Relaxed structures from a DFT study of Ga on Al's site at the antiphase boundary on (110) in NiAl (Pm-3m)

They can include metastable forms and reference structures, such as a clean host or a free molecule. Learned potentials proposed many of the starting structures, and made any amorphous part.

A guest at one site (Al71GaNi72), relaxed in r2SCAN:
144
Lattice="0 8.1003 0 -8.5917 0 0 -1.4319 -2.842 24.3886" pbc="T T T"
Al -7.165 0.418 0.954
Al -4.301 0.418 0.954
Al -1.437 0.418 0.954
Ni -8.597 2.443 0.956
Ni -5.733 2.444 0.956
Ni -2.869 2.444 0.956
Al -7.165 4.468 0.953
Al -4.301 4.469 0.953
Al -1.437 4.468 0.953
Ni -8.597 6.494 0.956
Ni -5.733 6.494 0.956
Ni -2.869 6.494 0.956
Ni -8.597 0.416 2.98
Ni -5.733 0.416 2.98
Ni -2.869 0.416 2.98
Al -7.165 2.443 2.978
Al -4.301 2.443 2.978
Al -1.437 2.443 2.978
Ni -8.597 4.466 2.979
Ni -5.733 4.466 2.979
Ni -2.869 4.466 2.98
Al -7.165 6.493 2.978
Al -4.301 6.493 2.978
Al -1.437 6.493 2.978
Al -7.165 0.424 5.008
Al -4.301 0.424 5.008
Al -1.437 0.424 5.008
Ni -8.597 2.449 4.999
Ni -5.733 2.449 4.999
Ni -2.869 2.449 4.999
Al -7.165 4.474 5.007
Al -4.301 4.474 5.007
Al -1.437 4.474 5.007
Ni -8.597 6.499 4.999
Ni -5.733 6.499 4.999
Ni -2.869 6.499 4.999
Ni -8.597 0.436 7.039
Ni -5.735 0.436 7.039
Ni -2.87 0.436 7.039
Al -7.165 2.455 7.024
Al -4.302 2.454 7.026
Al -1.437 2.454 7.025
Ni -8.598 4.486 7.037
Ni -5.734 4.486 7.037
Ni -2.87 4.486 7.038
Al -7.165 6.505 7.023
Al -4.301 6.505 7.025
Al -1.438 6.505 7.025
Ni -8.601 2.432 9.045
Ni -5.73 2.432 9.046
Ni -2.869 2.433 9.05
Al -7.165 0.405 9.064
Al -4.301 0.407 9.065
Al -1.438 0.407 9.065
Al -7.165 4.461 9.06
Al -4.301 4.459 9.065
Al -1.438 4.459 9.064
Ni -8.595 6.482 9.05
Ni -5.736 6.482 9.05
Ni -2.87 6.483 9.052
Ga -7.166 2.433 11.046
Al -4.294 2.43 11.037
Al -1.445 2.43 11.037
Al -7.165 6.48 11.04
Al -4.304 6.479 11.038
Al -1.434 6.479 11.038
Ni -8.601 0.396 11.074
Ni -5.729 0.396 11.075
Ni -2.869 0.397 11.074
Ni -8.6 4.45 11.073
Ni -5.729 4.45 11.073
Ni -2.869 4.449 11.073
Ni -7.164 -0.383 13.204
Ni -4.302 -0.378 13.198
Ni -1.435 -0.378 13.198
Al -8.595 1.64 13.231
Al -5.732 1.64 13.232
Al -2.868 1.638 13.234
Ni -7.164 3.676 13.205
Ni -4.299 3.669 13.198
Ni -1.438 3.669 13.198
Al -8.597 5.69 13.233
Al -5.73 5.69 13.233
Al -2.868 5.692 13.233
Al -8.596 -0.388 15.207
Al -5.731 -0.388 15.207
Al -2.868 -0.388 15.205
Ni -7.164 1.636 15.215
Ni -4.299 1.637 15.22
Ni -1.436 1.638 15.22
Al -8.596 3.662 15.205
Al -5.732 3.662 15.205
Al -2.868 3.663 15.206
Ni -7.164 5.687 15.219
Ni -4.299 5.687 15.22
Ni -1.437 5.688 15.22
Ni -7.163 -0.415 17.233
Ni -4.3 -0.415 17.232
Ni -1.436 -0.415 17.233
Al -8.595 1.616 17.245
Al -5.733 1.616 17.245
Al -2.868 1.616 17.246
Ni -7.163 3.635 17.231
Ni -4.299 3.634 17.232
Ni -1.436 3.634 17.232
Al -8.596 5.666 17.246
Al -5.732 5.666 17.246
Al -2.868 5.666 17.246
Al -8.596 -0.404 19.263
Al -5.732 -0.404 19.263
Al -2.868 -0.404 19.263
Ni -7.164 1.621 19.272
Ni -4.301 1.622 19.271
Ni -1.436 1.621 19.271
Al -8.596 3.646 19.262
Al -5.732 3.646 19.262
Al -2.868 3.646 19.263
Ni -7.164 5.672 19.272
Ni -4.3 5.672 19.272
Ni -1.437 5.671 19.272
Al -8.596 -2.423 21.292
Al -5.733 -2.423 21.292
Al -2.869 -2.423 21.292
Ni -7.164 -0.396 21.291
Ni -4.301 -0.396 21.291
Ni -1.437 -0.396 21.291
Al -8.597 1.627 21.292
Al -5.733 1.627 21.292
Al -2.869 1.627 21.292
Ni -7.165 3.654 21.29
Ni -4.301 3.654 21.29
Ni -1.437 3.654 21.29
Ni -7.165 -2.424 23.315
Ni -4.3 -2.424 23.315
Ni -1.437 -2.424 23.315
Al -8.597 -0.398 23.317
Al -5.733 -0.398 23.317
Al -2.869 -0.398 23.317
Ni -7.164 1.626 23.314
Ni -4.301 1.626 23.314
Ni -1.437 1.627 23.314
Al -8.596 3.652 23.317
Al -5.733 3.652 23.317
Al -2.869 3.652 23.317

A guest at one site (Al71GaNi72), relaxed in r2SCAN:
144
Lattice="0 8.1003 0 -8.5917 0 0 -1.4319 -2.842 24.3886" pbc="T T T"
Al -7.165 0.418 0.954
Al -4.301 0.418 0.954
Al -1.437 0.418 0.954
Ni -8.597 2.444 0.956
Ni -5.733 2.444 0.955
Ni -2.869 2.444 0.955
Al -7.165 4.468 0.953
Al -4.301 4.468 0.953
Al -1.437 4.468 0.953
Ni -8.597 6.494 0.956
Ni -5.733 6.494 0.956
Ni -2.869 6.494 0.956
Ni -8.597 0.416 2.98
Ni -5.732 0.416 2.98
Ni -2.869 0.416 2.981
Al -7.165 2.442 2.977
Al -4.301 2.442 2.978
Al -1.437 2.442 2.978
Ni -8.597 4.466 2.979
Ni -5.732 4.466 2.979
Ni -2.869 4.466 2.979
Al -7.165 6.493 2.978
Al -4.301 6.493 2.978
Al -1.437 6.493 2.979
Al -7.165 0.423 5.007
Al -4.303 0.424 5.01
Al -1.436 0.424 5.01
Ni -8.597 2.448 4.998
Ni -5.733 2.448 4.998
Ni -2.869 2.448 4.999
Al -7.165 4.474 5.005
Al -4.3 4.474 5.008
Al -1.438 4.474 5.008
Ni -8.597 6.498 4.998
Ni -5.733 6.498 4.998
Ni -2.869 6.499 4.999
Ni -8.598 0.435 7.038
Ni -5.734 0.435 7.038
Ni -2.87 0.435 7.039
Al -7.165 2.46 7.018
Al -4.301 2.454 7.024
Al -1.438 2.454 7.024
Ni -8.598 4.485 7.038
Ni -5.734 4.485 7.038
Ni -2.87 4.485 7.039
Al -7.165 6.498 7.019
Al -4.301 6.503 7.024
Al -1.438 6.503 7.024
Ga -7.165 0.403 9.068
Al -4.293 0.406 9.066
Al -1.445 0.406 9.066
Ni -8.598 2.433 9.05
Ni -5.733 2.433 9.051
Ni -2.87 2.432 9.051
Al -7.165 4.456 9.066
Al -4.303 4.456 9.065
Al -1.435 4.456 9.065
Ni -8.6 6.479 9.052
Ni -5.731 6.479 9.052
Ni -2.87 6.481 9.051
Al -7.165 2.436 11.043
Al -4.301 2.43 11.038
Al -1.438 2.429 11.038
Al -7.165 6.472 11.045
Al -4.301 6.478 11.038
Al -1.438 6.478 11.038
Ni -8.597 0.398 11.074
Ni -5.732 0.398 11.074
Ni -2.869 0.397 11.075
Ni -8.597 4.448 11.074
Ni -5.732 4.448 11.074
Ni -2.869 4.447 11.072
Ni -7.165 -0.38 13.197
Ni -4.302 -0.377 13.194
Ni -1.435 -0.377 13.194
Al -8.595 1.641 13.233
Al -5.733 1.641 13.233
Al -2.868 1.642 13.234
Ni -7.165 3.674 13.201
Ni -4.3 3.672 13.198
Ni -1.437 3.672 13.198
Al -8.597 5.69 13.236
Al -5.731 5.69 13.236
Al -2.868 5.691 13.233
Al -8.596 -0.386 15.205
Al -5.732 -0.386 15.205
Al -2.868 -0.386 15.203
Ni -7.164 1.639 15.22
Ni -4.3 1.638 15.219
Ni -1.436 1.639 15.219
Al -8.596 3.664 15.207
Al -5.732 3.664 15.206
Al -2.868 3.664 15.206
Ni -7.164 5.689 15.221
Ni -4.299 5.689 15.22
Ni -1.437 5.689 15.22
Ni -7.163 -0.415 17.232
Ni -4.299 -0.415 17.231
Ni -1.436 -0.415 17.231
Al -8.596 1.616 17.246
Al -5.732 1.616 17.245
Al -2.868 1.616 17.245
Ni -7.164 3.635 17.233
Ni -4.299 3.635 17.233
Ni -1.436 3.635 17.233
Al -8.596 5.667 17.246
Al -5.732 5.667 17.246
Al -2.868 5.667 17.246
Al -8.596 -0.404 19.262
Al -5.732 -0.404 19.262
Al -2.868 -0.404 19.262
Ni -7.164 1.622 19.271
Ni -4.3 1.622 19.271
Ni -1.437 1.622 19.271
Al -8.596 3.647 19.263
Al -5.732 3.647 19.263
Al -2.868 3.647 19.263
Ni -7.164 5.672 19.272
Ni -4.3 5.672 19.272
Ni -1.436 5.672 19.272
Al -8.597 -2.422 21.292
Al -5.733 -2.422 21.292
Al -2.869 -2.422 21.292
Ni -7.164 -0.396 21.29
Ni -4.301 -0.396 21.29
Ni -1.437 -0.396 21.29
Al -8.596 1.628 21.292
Al -5.733 1.628 21.292
Al -2.869 1.628 21.292
Ni -7.165 3.654 21.291
Ni -4.301 3.655 21.291
Ni -1.436 3.655 21.291
Ni -7.164 -2.424 23.315
Ni -4.3 -2.424 23.315
Ni -1.437 -2.424 23.315
Al -8.597 -0.398 23.317
Al -5.733 -0.398 23.316
Al -2.869 -0.398 23.316
Ni -7.164 1.627 23.315
Ni -4.3 1.627 23.314
Ni -1.437 1.627 23.314
Al -8.596 3.652 23.317
Al -5.733 3.652 23.317
Al -2.869 3.652 23.317

A guest at one site (Al71GaNi72), relaxed in r2SCAN:
144
Lattice="0 8.1003 0 -8.5917 0 0 -1.4319 -2.842 24.3886" pbc="T T T"
Al -7.165 0.419 0.953
Al -4.301 0.418 0.953
Al -1.437 0.418 0.953
Ni -8.597 2.444 0.955
Ni -5.732 2.444 0.955
Ni -2.869 2.444 0.957
Al -7.165 4.468 0.953
Al -4.301 4.468 0.953
Al -1.437 4.468 0.953
Ni -8.597 6.494 0.955
Ni -5.733 6.494 0.955
Ni -2.869 6.494 0.955
Ni -8.597 0.416 2.979
Ni -5.732 0.416 2.979
Ni -2.869 0.416 2.98
Al -7.165 2.443 2.977
Al -4.302 2.443 2.98
Al -1.436 2.443 2.98
Ni -8.597 4.466 2.979
Ni -5.733 4.466 2.979
Ni -2.869 4.466 2.979
Al -7.165 6.493 2.976
Al -4.3 6.493 2.978
Al -1.438 6.493 2.978
Al -7.165 0.418 5.001
Al -4.301 0.423 5.007
Al -1.438 0.423 5.007
Ni -8.597 2.448 4.998
Ni -5.732 2.448 4.998
Ni -2.869 2.449 4.999
Al -7.165 4.48 5.001
Al -4.301 4.475 5.007
Al -1.438 4.475 5.007
Ni -8.597 6.499 4.998
Ni -5.733 6.499 4.998
Ni -2.869 6.499 5
Ni -8.597 0.436 7.038
Ni -5.734 0.436 7.039
Ni -2.87 0.435 7.039
Ga -7.165 2.456 7.025
Al -4.293 2.454 7.025
Al -1.445 2.454 7.025
Ni -8.599 4.488 7.038
Ni -5.732 4.488 7.039
Ni -2.87 4.486 7.038
Al -7.165 6.505 7.025
Al -4.304 6.505 7.025
Al -1.435 6.505 7.025
Ni -2.87 6.482 9.05
Al -7.165 0.4 9.073
Al -4.301 0.406 9.066
Al -1.438 0.406 9.066
Ni -8.597 2.431 9.052
Ni -5.734 2.431 9.052
Ni -2.87 2.431 9.051
Al -7.165 4.462 9.072
Al -4.301 4.457 9.066
Al -1.438 4.457 9.066
Ni -8.597 6.481 9.052
Ni -5.734 6.481 9.052
Al -7.165 2.429 11.039
Al -4.302 2.429 11.036
Al -1.437 2.429 11.036
Al -7.165 6.479 11.041
Al -4.3 6.479 11.038
Al -1.439 6.479 11.038
Ni -8.597 0.397 11.074
Ni -5.732 0.397 11.074
Ni -2.869 0.398 11.073
Ni -8.597 4.448 11.074
Ni -5.733 4.448 11.074
Ni -2.869 4.447 11.073
Ni -7.165 -0.379 13.199
Ni -4.3 -0.379 13.198
Ni -1.437 -0.379 13.198
Al -8.596 1.64 13.234
Al -5.732 1.64 13.234
Al -2.868 1.641 13.233
Ni -7.165 3.672 13.198
Ni -4.301 3.671 13.197
Ni -1.437 3.671 13.197
Al -8.596 5.691 13.234
Al -5.732 5.691 13.234
Al -2.868 5.69 13.233
Al -8.596 -0.387 15.206
Al -5.732 -0.387 15.206
Al -2.868 -0.387 15.205
Ni -7.164 1.638 15.22
Ni -4.3 1.638 15.22
Ni -1.436 1.638 15.22
Al -8.596 3.663 15.205
Al -5.732 3.663 15.205
Al -2.868 3.663 15.205
Ni -7.164 5.688 15.22
Ni -4.299 5.688 15.22
Ni -1.437 5.688 15.22
Ni -7.164 -0.415 17.232
Ni -4.3 -0.415 17.232
Ni -1.436 -0.415 17.232
Al -8.596 1.616 17.246
Al -5.732 1.616 17.245
Al -2.868 1.616 17.245
Ni -7.164 3.635 17.232
Ni -4.3 3.635 17.232
Ni -1.436 3.635 17.232
Al -8.596 5.667 17.246
Al -5.732 5.667 17.246
Al -2.868 5.667 17.246
Al -8.596 -0.404 19.263
Al -5.732 -0.404 19.263
Al -2.868 -0.404 19.263
Ni -7.164 1.622 19.271
Ni -4.3 1.622 19.271
Ni -1.436 1.622 19.271
Al -8.596 3.646 19.263
Al -5.732 3.646 19.262
Al -2.868 3.646 19.262
Ni -7.164 5.672 19.271
Ni -4.3 5.672 19.271
Ni -1.436 5.672 19.271
Al -8.597 -2.423 21.292
Al -5.733 -2.423 21.292
Al -2.869 -2.423 21.292
Ni -7.164 -0.396 21.291
Ni -4.301 -0.396 21.291
Ni -1.437 -0.396 21.291
Al -8.597 1.627 21.292
Al -5.733 1.628 21.292
Al -2.869 1.627 21.292
Ni -7.164 3.654 21.291
Ni -4.301 3.654 21.29
Ni -1.437 3.654 21.29
Ni -7.164 -2.423 23.314
Ni -4.3 -2.424 23.315
Ni -1.437 -2.423 23.314
Al -8.596 -0.398 23.317
Al -5.732 -0.398 23.317
Al -2.869 -0.398 23.317
Ni -7.164 1.626 23.314
Ni -4.3 1.627 23.314
Ni -1.437 1.626 23.314
Al -8.597 3.652 23.317
Al -5.732 3.652 23.316
Al -2.869 3.652 23.316

A guest at one site (Al71GaNi72), relaxed in r2SCAN:
144
Lattice="0 8.1003 0 -8.5917 0 0 -1.4319 -2.842 24.3886" pbc="T T T"
Al -7.165 0.412 0.947
Al -7.165 4.475 0.947
Al -4.3 0.417 0.953
Al -1.437 0.417 0.953
Ni -8.598 2.443 0.954
Ni -5.732 2.443 0.954
Ni -2.869 2.443 0.956
Al -4.3 4.469 0.953
Al -1.437 4.469 0.953
Ni -8.597 6.494 0.955
Ni -5.733 6.494 0.955
Ni -2.869 6.494 0.957
Ni -8.598 0.414 2.98
Ni -5.732 0.414 2.98
Ni -2.869 0.415 2.98
Ga -7.165 2.442 2.978
Al -4.293 2.442 2.978
Al -1.445 2.442 2.978
Ni -8.597 4.466 2.98
Ni -5.733 4.466 2.98
Ni -2.869 4.466 2.98
Al -7.165 6.492 2.979
Al -4.303 6.492 2.979
Al -1.435 6.492 2.979
Al -7.165 0.417 5.015
Al -4.301 0.423 5.009
Al -1.438 0.423 5.009
Ni -8.598 2.448 5
Ni -5.732 2.448 5
Ni -2.869 2.448 4.999
Al -7.165 4.48 5.015
Al -4.301 4.474 5.009
Al -1.438 4.474 5.009
Ni -8.597 6.498 5
Ni -5.733 6.498 5
Ni -2.869 6.498 4.998
Ni -8.598 0.435 7.04
Ni -5.733 0.435 7.04
Ni -2.87 0.435 7.039
Al -7.165 2.453 7.026
Al -4.303 2.454 7.024
Al -1.436 2.454 7.024
Ni -8.598 4.485 7.04
Ni -5.734 4.485 7.04
Ni -2.87 4.485 7.039
Al -7.165 6.504 7.028
Al -4.3 6.504 7.025
Al -1.438 6.504 7.025
Al -7.165 0.407 9.066
Al -4.301 0.407 9.066
Al -1.438 0.407 9.066
Ni -8.598 2.431 9.051
Ni -5.733 2.431 9.051
Ni -2.87 2.431 9.05
Al -7.165 4.456 9.066
Al -4.301 4.456 9.066
Al -1.438 4.456 9.066
Ni -8.598 6.482 9.052
Ni -5.733 6.482 9.052
Ni -2.87 6.481 9.052
Al -7.165 2.429 11.038
Al -4.301 2.429 11.038
Al -1.438 2.429 11.038
Al -7.165 6.48 11.038
Al -4.301 6.48 11.038
Al -1.438 6.479 11.038
Ni -8.597 0.398 11.073
Ni -5.732 0.398 11.073
Ni -2.869 0.398 11.073
Ni -8.597 4.448 11.074
Ni -5.733 4.448 11.074
Ni -2.869 4.449 11.073
Ni -7.164 -0.378 13.198
Ni -4.301 -0.378 13.198
Ni -1.436 -0.378 13.198
Al -8.596 1.641 13.233
Al -5.732 1.641 13.233
Al -2.868 1.641 13.233
Ni -7.165 3.672 13.198
Ni -4.3 3.672 13.198
Ni -1.437 3.672 13.198
Al -8.596 5.691 13.233
Al -5.732 5.691 13.233
Al -2.868 5.691 13.233
Al -8.596 -0.386 15.205
Al -5.732 -0.386 15.205
Al -2.868 -0.387 15.205
Ni -7.164 1.639 15.219
Ni -4.3 1.639 15.22
Ni -1.436 1.639 15.22
Al -8.596 3.664 15.205
Al -5.732 3.664 15.205
Al -2.868 3.664 15.205
Ni -7.164 5.689 15.22
Ni -4.3 5.689 15.22
Ni -1.436 5.689 15.22
Ni -7.163 -0.415 17.232
Ni -4.3 -0.415 17.232
Ni -1.436 -0.415 17.232
Al -8.596 1.617 17.245
Al -5.732 1.617 17.245
Al -2.868 1.617 17.245
Ni -7.163 3.635 17.232
Ni -4.299 3.635 17.231
Ni -1.436 3.635 17.232
Al -8.596 5.667 17.245
Al -5.732 5.667 17.245
Al -2.868 5.667 17.245
Al -8.596 -0.404 19.263
Al -5.732 -0.404 19.263
Al -2.868 -0.404 19.262
Ni -7.164 1.622 19.271
Ni -4.3 1.622 19.271
Ni -1.437 1.622 19.271
Al -8.596 3.647 19.262
Al -5.732 3.647 19.262
Al -2.868 3.647 19.262
Ni -7.164 5.672 19.271
Ni -4.3 5.672 19.271
Ni -1.437 5.672 19.271
Al -8.596 -2.422 21.291
Al -5.732 -2.422 21.292
Al -2.869 -2.422 21.292
Ni -7.164 -0.396 21.29
Ni -4.301 -0.396 21.291
Ni -1.437 -0.396 21.29
Al -8.597 1.627 21.291
Al -5.732 1.628 21.292
Al -2.869 1.628 21.292
Ni -7.164 3.654 21.289
Ni -4.301 3.654 21.29
Ni -1.437 3.654 21.289
Ni -7.164 -2.424 23.313
Ni -4.3 -2.423 23.314
Ni -1.437 -2.424 23.313
Al -8.596 -0.398 23.315
Al -5.734 -0.398 23.318
Al -2.868 -0.398 23.318
Ni -7.164 1.626 23.313
Ni -4.301 1.626 23.314
Ni -1.437 1.626 23.313
Al -8.597 3.652 23.314
Al -5.732 3.652 23.317
Al -2.869 3.652 23.317

A guest at one site (Al71GaNi72), relaxed in r2SCAN:
144
Lattice="0 8.1003 0 -8.5917 0 0 -1.4319 -2.842 24.3886" pbc="T T T"
Ga -7.165 0.418 0.954
Al -4.293 0.418 0.954
Al -1.445 0.418 0.954
Ni -8.598 2.444 0.956
Ni -5.732 2.444 0.956
Ni -2.869 2.444 0.956
Al -7.165 4.468 0.953
Al -4.303 4.468 0.954
Al -1.434 4.468 0.954
Ni -8.597 6.493 0.956
Ni -5.732 6.493 0.956
Ni -2.869 6.493 0.956
Ni -8.598 0.416 2.982
Ni -5.732 0.416 2.982
Ni -2.869 0.416 2.98
Al -7.165 2.449 2.985
Al -4.3 2.443 2.979
Al -1.437 2.443 2.979
Ni -8.597 4.466 2.981
Ni -5.733 4.466 2.981
Ni -2.869 4.466 2.979
Al -7.165 6.486 2.985
Al -4.3 6.492 2.979
Al -1.437 6.492 2.979
Al -7.165 0.423 5.009
Al -4.302 0.423 5.007
Al -1.436 0.423 5.007
Ni -8.597 2.448 5
Ni -5.733 2.448 5
Ni -2.869 2.448 4.999
Al -7.165 4.474 5.011
Al -4.301 4.474 5.008
Al -1.438 4.474 5.008
Ni -8.597 6.498 5
Ni -5.733 6.498 5
Ni -2.869 6.499 5
Ni -8.598 0.435 7.039
Ni -5.733 0.435 7.039
Ni -2.87 0.435 7.038
Al -7.165 2.453 7.026
Al -4.301 2.453 7.025
Al -1.437 2.453 7.025
Ni -8.598 4.485 7.04
Ni -5.734 4.485 7.04
Ni -2.87 4.485 7.039
Al -7.165 6.504 7.026
Al -4.301 6.504 7.025
Al -1.437 6.504 7.025
Al -7.165 0.406 9.065
Al -4.301 0.406 9.065
Al -1.438 0.406 9.065
Ni -8.598 2.431 9.051
Ni -5.733 2.431 9.051
Ni -2.869 2.431 9.051
Al -7.165 4.456 9.066
Al -4.301 4.456 9.066
Al -1.438 4.456 9.066
Ni -8.598 6.481 9.051
Ni -5.733 6.481 9.051
Ni -2.87 6.481 9.051
Al -7.165 2.429 11.038
Al -4.301 2.429 11.038
Al -1.438 2.429 11.038
Al -7.165 6.479 11.038
Al -4.301 6.479 11.038
Al -1.438 6.479 11.038
Ni -8.597 0.398 11.073
Ni -5.733 0.398 11.073
Ni -2.869 0.398 11.073
Ni -8.597 4.448 11.073
Ni -5.733 4.448 11.073
Ni -2.869 4.448 11.074
Ni -7.164 -0.378 13.197
Ni -4.301 -0.378 13.197
Ni -1.437 -0.378 13.197
Al -8.596 1.641 13.233
Al -5.732 1.641 13.233
Al -2.868 1.641 13.233
Ni -7.165 3.672 13.197
Ni -4.301 3.672 13.197
Ni -1.436 3.672 13.197
Al -8.596 5.691 13.233
Al -5.732 5.691 13.233
Al -2.868 5.691 13.233
Al -8.596 -0.387 15.205
Al -5.732 -0.387 15.205
Al -2.868 -0.386 15.205
Ni -7.164 1.639 15.22
Ni -4.3 1.639 15.219
Ni -1.436 1.639 15.22
Al -8.596 3.664 15.205
Al -5.732 3.664 15.205
Al -2.868 3.664 15.205
Ni -7.164 5.689 15.22
Ni -4.3 5.689 15.22
Ni -1.436 5.689 15.22
Ni -7.163 -0.415 17.232
Ni -4.3 -0.415 17.232
Ni -1.436 -0.415 17.232
Al -8.596 1.617 17.245
Al -5.732 1.617 17.245
Al -2.868 1.617 17.245
Ni -7.163 3.636 17.232
Ni -4.3 3.635 17.232
Ni -1.436 3.636 17.232
Al -8.596 5.667 17.245
Al -5.732 5.667 17.245
Al -2.869 5.667 17.246
Al -8.596 -0.404 19.262
Al -5.732 -0.404 19.262
Al -2.868 -0.404 19.262
Ni -7.164 1.622 19.27
Ni -4.3 1.622 19.271
Ni -1.437 1.622 19.27
Al -8.596 3.647 19.262
Al -5.732 3.647 19.262
Al -2.868 3.647 19.262
Ni -7.164 5.672 19.271
Ni -4.3 5.672 19.272
Ni -1.437 5.672 19.271
Al -8.596 -2.423 21.291
Al -5.734 -2.423 21.293
Al -2.868 -2.423 21.293
Ni -7.164 -0.396 21.289
Ni -4.301 -0.396 21.29
Ni -1.437 -0.396 21.289
Al -8.597 1.628 21.289
Al -5.732 1.628 21.292
Al -2.869 1.628 21.292
Ni -7.164 3.654 21.289
Ni -4.3 3.655 21.29
Ni -1.437 3.654 21.289
Ni -7.163 -2.424 23.313
Ni -4.3 -2.424 23.314
Ni -1.437 -2.424 23.313
Al -8.596 -0.392 23.31
Al -5.732 -0.398 23.316
Al -2.869 -0.398 23.316
Ni -7.165 1.626 23.314
Ni -4.3 1.627 23.316
Ni -1.436 1.626 23.314
Al -8.596 3.646 23.31
Al -5.732 3.651 23.316
Al -2.869 3.651 23.316
